Relaxed structures from a DFT study of an O vacancy holding one H in amorphous InGaZnO4

They can include metastable forms and reference structures, such as a clean host or a free molecule. Learned potentials proposed many of the starting structures, and made any amorphous part.

A periodic cell (Ga24HIn24O95Zn24, charge +1), relaxed in HSE06:
168
Lattice="12.9342 0 0 0 12.9342 0 0 0 12.9342" pbc="T T T"
O 0.524 11.259 0.117
O 12.1 3.161 0.206
O 2.008 4.38 0.225
O 11.568 8.604 0.245
In 10.126 11.831 0.242
In 7.741 8.764 0.273
In 10.25 4.074 0.558
Zn 3.803 3.609 0.667
O 8.253 5.269 0.759
O 8.854 2.559 0.924
O 0.981 6.907 0.909
O 5.166 11.323 0.858
H 4.446 11.964 0.853
O 10.875 6.05 0.966
Zn 7.13 3.656 1.068
O 2.719 9.492 1.169
Zn 7.039 11.448 1.328
O 10.943 0.324 1.457
O 4.615 7.441 1.639
Ga 1.603 10.905 1.583
Zn 12.086 1.923 1.675
Zn 2.079 1.226 1.763
O 2.805 12.34 1.839
O 9.068 8.124 1.853
Ga 10.765 8.902 1.874
In 2.495 7.546 2.045
O 6.699 9.514 2.006
In 4.641 9.649 1.97
Ga 8.881 6.303 2.143
Zn 12.469 6.314 2.059
O 7.877 12.846 2.202
O 10.415 10.659 2.267
O 3.124 2.76 2.425
O 5.748 3.909 2.4
In 9.372 1.345 2.682
O 10.728 2.999 2.717
O 0.404 0.952 2.807
Zn 11.893 12.172 2.86
In 5.28 5.848 2.972
O 0.429 10.857 2.989
O 11.809 7.976 3.102
O 3.099 5.845 3.225
O 7.256 6.551 3.218
Zn 4.951 2.428 3.307
O 0.068 4.902 3.259
O 5.197 0.472 3.406
Ga 3.702 12.335 3.438
Zn 7.427 8.559 3.539
In 1.945 4.114 3.557
O 9.767 5.812 3.696
O 2.266 8.622 3.778
O 4.149 10.595 3.822
Ga 6.955 12.92 3.818
O 10.37 12.897 4.141
O 7.802 1.538 4.268
In 11.308 4.235 4.275
In 0.325 9.205 4.313
In 9.636 10.908 4.427
Ga 0.904 1.025 4.554
O 7.421 11.291 4.558
O 2.694 0.346 4.676
O 9.006 8.847 4.724
Zn 7.967 5.648 4.876
In 10.671 7.495 4.871
O 1.122 2.777 4.958
O 5.445 5.916 5.137
Zn 2.302 6.673 5.065
O 6.217 8.809 5.18
Ga 3.25 9.538 5.182
O 11.488 9.8 5.194
O 5.085 2.773 5.289
O 0.47 7.279 5.309
O 12.764 0.095 5.677
O 2.775 4.74 5.688
O 11.13 2.832 5.849
O 8.248 4.042 5.865
Ga 4.587 4.486 5.927
O 11.06 5.617 5.927
Ga 6.159 10.744 5.861
O 3.501 7.867 5.966
O 1.607 10.054 6.048
In 4.094 0.929 6.144
In 7.211 2.277 6.08
Ga 5.258 7.537 6.147
In 10.748 0.671 6.164
O 5.835 12.707 6.213
Zn 7.93 8.553 6.377
O 4.417 10.367 6.454
O 9.971 11.481 6.511
O 7.99 6.639 6.571
Zn 0.951 11.893 6.649
Ga 9.783 3.635 6.83
In 1.516 3.397 6.886
In 12.637 6.476 7.02
O 10.837 8.02 7.047
Ga 11.129 9.948 7.04
O 9.081 1.809 7.106
O 7.202 10.109 7.364
O 2.689 12.533 7.377
O 3.375 2.379 7.533
O 5.361 4.633 7.606
Zn 9.627 6.643 7.781
Ga 1.219 9.389 7.802
O 6.18 1.921 7.877
O 0.629 4.887 7.92
O 12.727 10.685 7.896
O 0.737 1.829 8.03
O 5.614 7.565 7.968
Ga 3.673 11.071 7.96
Zn 8.705 11.216 7.98
Zn 6.279 0.027 8.198
O 9.8 4.742 8.345
O 0.621 7.794 8.306
Ga 4.889 3.067 8.44
In 6.914 5.959 8.377
O 11.013 0.493 8.522
Zn 2.294 0.98 8.73
O 10.265 10.217 8.792
O 2.613 9.884 8.866
Zn 9.141 1.253 8.993
O 8.272 7.611 8.981
O 4.977 11.793 8.998
O 7.974 12.624 9.06
In 6.381 9.073 9.184
Ga 12.353 1.598 9.261
In 11.6 11.643 9.59
Zn 0.506 4.421 9.772
O 11.833 3.23 9.883
Ga 10.145 4.013 10.05
Zn 0.137 7.55 10.139
O 4.501 3.273 10.166
In 9.55 8.765 10.171
O 0.058 0.102 10.262
O 9.033 2.608 10.298
O 7.046 5.229 10.27
O 7.833 9.978 10.308
O 3.023 0.674 10.437
O 11.21 7.568 10.532
O 4.922 9.647 10.608
O 1.565 3.067 10.753
Ga 4.612 11.559 10.814
O 0.618 5.897 11.003
In 2.893 9.195 11.03
O 0.828 9.116 11.078
In 7.746 11.868 11.065
Ga 3.238 2.357 11.2
Zn 5.865 4.132 11.268
O 10.064 5.092 11.542
O 11.141 10.826 11.501
O 5.878 12.684 11.515
O 3.011 11.214 11.617
Zn 7.958 6.076 11.739
In 1.513 12.658 11.696
O 9.216 0.142 11.772
Zn 8.494 1.915 12.022
O 3.197 7.246 11.976
O 9.075 7.714 11.986
Ga 10.764 6.906 12.214
Ga 12.553 9.832 12.234
Zn 5.274 1.416 12.288
O 6.68 2.674 12.335
O 6.439 7.484 12.261
Ga 0.818 3.115 12.441
Ga 1.746 6.058 12.391
Ga 4.851 6.811 12.743
O 4.941 4.997 12.817
O 1.389 1.4 12.93
O 8.281 10.76 12.919

A periodic cell (Ga24HIn24O95Zn24, charge +1), relaxed in r2SCAN:
168
Lattice="12.9342 0 0 0 12.9342 0 0 0 12.9342" pbc="T T T"
O 1.319 1.706 0.018
O 0.577 11.439 0.135
O 11.789 2.913 0.174
In 7.892 8.616 0.209
O 11.827 8.652 0.255
In 10.179 11.786 0.282
In 10.022 3.899 0.623
O 5.018 5.124 0.56
O 5.248 11.212 0.589
O 8.194 5.159 0.759
Zn 6.793 3.637 0.896
O 10.826 5.902 0.925
O 1.056 6.604 0.888
O 8.569 2.423 0.956
O 2.666 9.536 1.121
Zn 3.423 4.244 1.159
Zn 7.077 11.301 1.167
O 10.935 0.296 1.517
Ga 1.64 10.993 1.584
O 4.643 7.574 1.667
Zn 1.978 1.367 1.778
Zn 12.047 1.909 1.754
O 9.198 8.066 1.816
Ga 10.889 8.868 1.79
In 4.705 9.681 1.849
O 2.731 12.496 1.839
In 2.519 7.537 1.931
Zn 12.441 6.205 1.993
O 6.811 9.449 1.971
Ga 8.97 6.242 2.065
O 7.92 12.63 2.138
O 10.479 10.608 2.267
O 3.05 2.827 2.499
In 9.307 1.275 2.669
O 10.597 2.987 2.703
O 6.026 3.784 2.67
O 3.146 5.586 2.795
In 5.372 5.777 2.767
O 0.363 1.024 2.907
Zn 11.906 12.147 2.918
O 11.913 7.917 3.042
O 0.49 10.886 3.01
O 7.322 6.513 3.136
Zn 4.918 2.415 3.287
O 12.932 4.824 3.29
Ga 3.621 12.379 3.429
O 5.147 0.46 3.533
Zn 7.461 8.476 3.527
O 4.046 10.606 3.644
O 9.814 5.798 3.683
Ga 6.911 12.827 3.665
In 1.91 4.199 3.781
O 2.36 8.412 3.825
O 7.771 1.423 4.147
O 10.375 12.845 4.155
In 11.2 4.199 4.3
In 0.415 9.204 4.27
In 9.647 10.854 4.407
Ga 0.881 1.073 4.649
Zn 7.916 5.505 4.733
O 7.4 11.367 4.672
O 2.637 0.295 4.784
In 10.723 7.527 4.783
O 8.989 8.823 4.77
O 5.337 5.946 5.042
O 6.105 8.765 5.01
Ga 3.385 9.606 5.115
O 11.552 9.802 5.13
O 1.206 2.791 5.151
O 4.936 2.819 5.275
Zn 2.329 6.867 5.294
O 0.452 7.3 5.341
O 12.783 0.064 5.739
O 8.206 3.865 5.689
O 2.732 4.932 5.775
Ga 6.303 10.443 5.806
In 7.096 2.143 5.929
O 11.066 2.748 5.853
Ga 4.583 4.525 5.922
O 11.001 5.625 6.003
O 1.734 10.146 5.975
Ga 5.357 7.497 6.129
O 3.598 8.047 6.132
In 10.752 0.568 6.195
In 3.975 1.067 6.212
O 4.52 10.751 6.24
O 7.867 6.51 6.388
O 10.035 11.421 6.52
O 5.92 0.61 6.712
Zn 8.276 8.38 6.665
Zn 1.101 11.993 6.717
Ga 9.621 3.389 6.803
O 10.861 8.049 6.96
Ga 11.243 9.949 7.01
O 8.954 1.638 7.129
In 1.476 3.511 7.084
In 12.585 6.591 7.076
O 7.337 9.963 7.291
Zn 9.718 6.301 7.435
O 5.516 4.522 7.546
O 2.813 12.627 7.612
O 3.347 2.531 7.663
Ga 1.394 9.441 7.716
O 12.858 10.71 7.854
O 0.805 1.776 8.023
O 5.732 7.626 7.975
Ga 3.862 11.125 7.961
Zn 8.772 11.112 7.967
O 0.452 4.976 8.08
O 9.418 4.518 8.265
In 7.023 5.97 8.334
O 0.705 7.896 8.262
Zn 6.262 0.164 8.593
O 11.093 0.445 8.586
O 8.626 7.44 8.625
Ga 4.679 3.348 8.701
O 2.82 9.845 8.786
O 10.399 10.145 8.816
O 5.383 11.354 8.88
Zn 2.37 1.076 8.956
Zn 9.257 1.097 9.047
O 8.069 12.511 9.048
In 6.143 9.347 9.155
Ga 12.457 1.621 9.31
O 5.806 2.01 9.337
O 11.466 3.133 9.625
In 11.786 11.595 9.595
Zn 12.811 4.585 9.849
Ga 9.815 3.854 9.971
In 9.67 8.517 10.043
O 3.914 4.178 10.1
Zn 0.266 7.67 10.11
O 0.314 0.108 10.203
O 7.166 5.128 10.187
O 7.879 9.708 10.216
O 8.694 2.44 10.324
O 11.381 7.232 10.361
O 0.953 2.996 10.532
Zn 6.891 3.301 10.462
H 1.513 6.59 10.514
O 3.21 1.36 10.772
Ga 2.743 3.193 11.001
O 0.823 9.317 10.973
In 2.883 9.284 11.019
O 4.954 9.533 10.97
In 7.928 11.627 10.972
Zn 5.165 1.335 11.189
O 6.056 12.555 11.266
O 9.869 4.852 11.497
O 11.227 10.907 11.509
O 3.034 11.424 11.46
O 12.751 5.222 11.729
Ga 4.845 11.269 11.733
O 9.237 0.064 11.776
Zn 7.939 5.948 11.773
In 1.626 12.907 11.839
O 9.263 7.515 11.888
Ga 10.937 6.399 11.997
Ga 1.581 6.114 12.122
O 3.209 7.29 12.091
Zn 8.204 1.575 12.212
O 6.392 2.492 12.192
Ga 0.395 3.337 12.316
O 6.53 7.329 12.271
Ga 12.646 9.976 12.277
O 2.207 4.276 12.518
Ga 4.875 6.826 12.787
O 8.421 10.607 12.83

A periodic cell (Ga24HIn24O95Zn24, charge +1), relaxed in HSE06:
168
Lattice="12.9342 0 0 0 12.9342 0 0 0 12.9342" pbc="T T T"
O 1.336 1.698 0.005
O 0.609 11.447 0.144
O 11.817 2.936 0.201
In 7.896 8.604 0.218
O 11.836 8.701 0.288
In 10.172 11.777 0.269
In 10.04 3.902 0.624
O 4.997 5.153 0.577
O 5.258 11.185 0.579
O 8.207 5.15 0.758
O 8.598 2.426 0.947
Zn 6.817 3.619 0.906
O 10.837 5.899 0.908
O 1.077 6.611 0.897
Zn 3.41 4.261 1.171
O 2.673 9.54 1.16
Zn 7.091 11.282 1.163
O 10.921 0.276 1.512
Ga 1.647 10.996 1.604
O 4.63 7.586 1.677
Zn 1.977 1.363 1.772
Zn 12.033 1.891 1.758
O 9.197 8.047 1.808
Ga 10.88 8.871 1.807
In 2.521 7.549 1.948
In 4.706 9.687 1.856
O 2.734 12.494 1.874
Zn 12.446 6.208 1.985
O 6.809 9.44 1.969
Ga 8.953 6.231 2.073
O 7.891 12.652 2.118
O 10.449 10.602 2.283
O 3.029 2.84 2.507
In 9.305 1.265 2.657
O 10.591 2.974 2.707
O 6.001 3.782 2.652
O 3.14 5.597 2.82
In 5.364 5.774 2.755
O 0.368 1.032 2.912
Zn 11.889 12.126 2.913
O 0.474 10.868 3.007
O 7.308 6.499 3.135
O 11.891 7.912 3.061
Zn 4.894 2.422 3.296
O 12.928 4.828 3.299
O 5.154 0.462 3.534
Zn 7.46 8.465 3.524
Ga 3.632 12.381 3.453
O 4.049 10.605 3.649
O 9.796 5.78 3.682
Ga 6.913 12.829 3.657
In 1.9 4.204 3.784
O 2.339 8.426 3.828
O 7.784 1.416 4.141
O 10.365 12.827 4.157
In 11.196 4.2 4.287
In 0.4 9.198 4.275
In 9.652 10.842 4.426
Ga 0.888 1.084 4.647
Zn 7.896 5.494 4.746
O 7.396 11.37 4.665
O 2.65 0.317 4.795
In 10.709 7.516 4.786
O 8.997 8.817 4.764
O 5.338 5.945 5.043
O 6.128 8.758 5.019
Ga 3.37 9.608 5.114
O 11.554 9.804 5.141
O 1.211 2.799 5.154
O 4.937 2.828 5.282
Zn 2.333 6.867 5.292
O 0.463 7.314 5.355
O 12.787 0.09 5.745
O 8.177 3.853 5.723
O 11.046 2.748 5.822
O 2.731 4.929 5.769
Ga 6.305 10.439 5.8
In 7.103 2.122 5.914
Ga 4.579 4.532 5.926
O 11.01 5.642 5.979
O 1.732 10.148 5.983
Ga 5.356 7.499 6.12
O 3.605 8.049 6.114
In 10.752 0.561 6.172
In 3.971 1.093 6.225
O 4.523 10.737 6.233
O 7.862 6.497 6.402
O 10.04 11.416 6.528
O 5.91 0.632 6.708
Zn 8.271 8.372 6.66
Zn 1.091 11.994 6.717
Ga 9.616 3.367 6.795
O 10.851 8.045 6.954
Ga 11.24 9.941 7.018
O 8.971 1.614 7.108
In 1.473 3.515 7.08
In 12.581 6.597 7.065
O 7.344 9.965 7.278
Zn 9.705 6.276 7.43
O 5.484 4.557 7.56
O 2.816 12.636 7.606
O 3.343 2.549 7.663
Ga 1.381 9.44 7.715
O 12.853 10.709 7.857
Ga 3.852 11.129 7.941
O 0.808 1.796 8.033
O 5.732 7.652 7.967
Zn 8.778 11.099 7.983
O 0.442 4.977 8.055
O 9.493 4.489 8.259
In 6.991 5.999 8.342
O 0.68 7.903 8.261
Zn 6.264 0.164 8.582
O 11.102 0.432 8.599
O 8.623 7.426 8.622
Ga 4.672 3.362 8.706
O 2.812 9.851 8.771
O 10.411 10.134 8.832
O 5.377 11.354 8.847
Zn 2.369 1.083 8.96
Zn 9.262 1.081 9.035
In 6.14 9.372 9.139
O 8.065 12.507 9.051
Ga 12.46 1.603 9.307
O 5.805 2.024 9.326
In 11.791 11.591 9.596
O 11.494 3.109 9.677
Zn 12.844 4.568 9.839
Ga 9.843 3.837 9.972
In 9.652 8.502 10.034
O 3.926 4.175 10.117
Zn 0.247 7.69 10.115
O 0.332 0.099 10.193
O 7.177 5.13 10.166
O 7.883 9.725 10.178
O 8.709 2.435 10.308
Zn 6.909 3.298 10.447
O 11.367 7.247 10.381
O 0.981 3 10.539
H 1.513 6.6 10.518
O 3.223 1.366 10.774
O 4.944 9.542 10.936
Ga 2.758 3.193 11.017
O 0.833 9.318 10.989
In 2.884 9.286 10.989
In 7.911 11.622 10.969
Zn 5.183 1.333 11.18
O 6.045 12.537 11.256
O 9.872 4.837 11.494
O 11.265 10.948 11.522
O 3.031 11.419 11.461
O 12.767 5.223 11.718
Ga 4.835 11.259 11.735
O 9.211 0.041 11.787
Zn 7.924 5.952 11.769
In 1.629 12.904 11.833
O 9.247 7.513 11.878
Ga 10.921 6.381 11.985
Ga 1.584 6.117 12.127
O 3.211 7.306 12.071
Zn 8.218 1.583 12.204
O 6.409 2.497 12.183
Ga 0.407 3.339 12.309
O 6.523 7.338 12.291
Ga 12.666 9.996 12.291
O 2.21 4.279 12.525
Ga 4.862 6.844 12.793
O 8.424 10.586 12.816
